Relaxed surfaces of Th2Pd2In (P4/mbm)

Miller indices refer to the conventional cell with roughly a = 7.8 Å, c = 3.9 Å. A slab's termination, or an adsorbate's site, needn't be the most stable one. Unless it was free, the lattice is the bulk crystal's, which may come from another functional.

A (201) slab with C added as an adsorbate (1 C, 6 In, 12 Pd and 12 Th atoms), relaxed in RPBE with the first 16 atoms held:
31
Lattice="7.9813 0 0 0 11.1607 0 0 0 22.6309" pbc="T T F"
Pd 5.178 3.426 6.776
Pd 6.794 9.006 6.776
Th 5.329 0.353 7.014
Th 6.643 5.933 7.014
In 0.033 2.697 7.284
In 3.958 8.278 7.284
Th 2.575 5.029 7.757
Th 1.415 10.609 7.757
Pd 2.933 1.942 7.914
Pd 1.057 7.522 7.914
Pd 6.971 0.586 9.331
Pd 5.001 6.167 9.331
Th 5.374 3.104 9.645
Th 6.598 8.684 9.645
In 0 5.453 10.065
In 3.991 11.033 10.065
Th 1.394 2.221 10.473
Th 2.623 7.806 10.575
Pd 2.956 4.658 10.691
Pd 0.981 10.34 10.815
Pd 6.923 3.383 12.182
Pd 5.052 9.1 12.278
Th 6.55 0.361 12.367
Th 5.341 5.942 12.392
C 3.046 6.272 12.421
In 4.009 2.655 12.811
In 7.879 8.285 12.908
Th 1.287 5.061 13.192
Th 2.627 10.673 13.16
Pd 1.178 1.948 13.364
Pd 2.62 8.041 13.718

A (201) slab (6 In, 12 Pd and 12 Th atoms), relaxed in RPBE with the first 16 atoms held:
30
Lattice="7.9813 0 0 0 11.1607 0 0 0 22.6309" pbc="T T F"
Pd 5.178 3.426 6.776
Pd 6.794 9.006 6.776
Th 5.329 0.353 7.014
Th 6.643 5.933 7.014
In 0.033 2.697 7.284
In 3.958 8.278 7.284
Th 2.575 5.029 7.757
Th 1.415 10.609 7.757
Pd 2.933 1.942 7.914
Pd 1.057 7.522 7.914
Pd 6.971 0.586 9.331
Pd 5.001 6.167 9.331
Th 5.374 3.104 9.645
Th 6.598 8.684 9.645
In 0 5.453 10.065
In 3.991 11.033 10.065
Th 1.386 2.224 10.485
Th 2.605 7.804 10.485
Pd 2.981 4.74 10.8
Pd 1.009 10.321 10.8
Pd 6.924 3.388 12.22
Pd 5.049 8.969 12.22
Th 6.564 0.301 12.373
Th 5.407 5.881 12.372
In 4.023 2.634 12.849
In 7.949 8.214 12.848
Th 1.339 4.978 13.115
Th 2.651 10.558 13.115
Pd 1.191 1.911 13.354
Pd 2.8 7.492 13.355
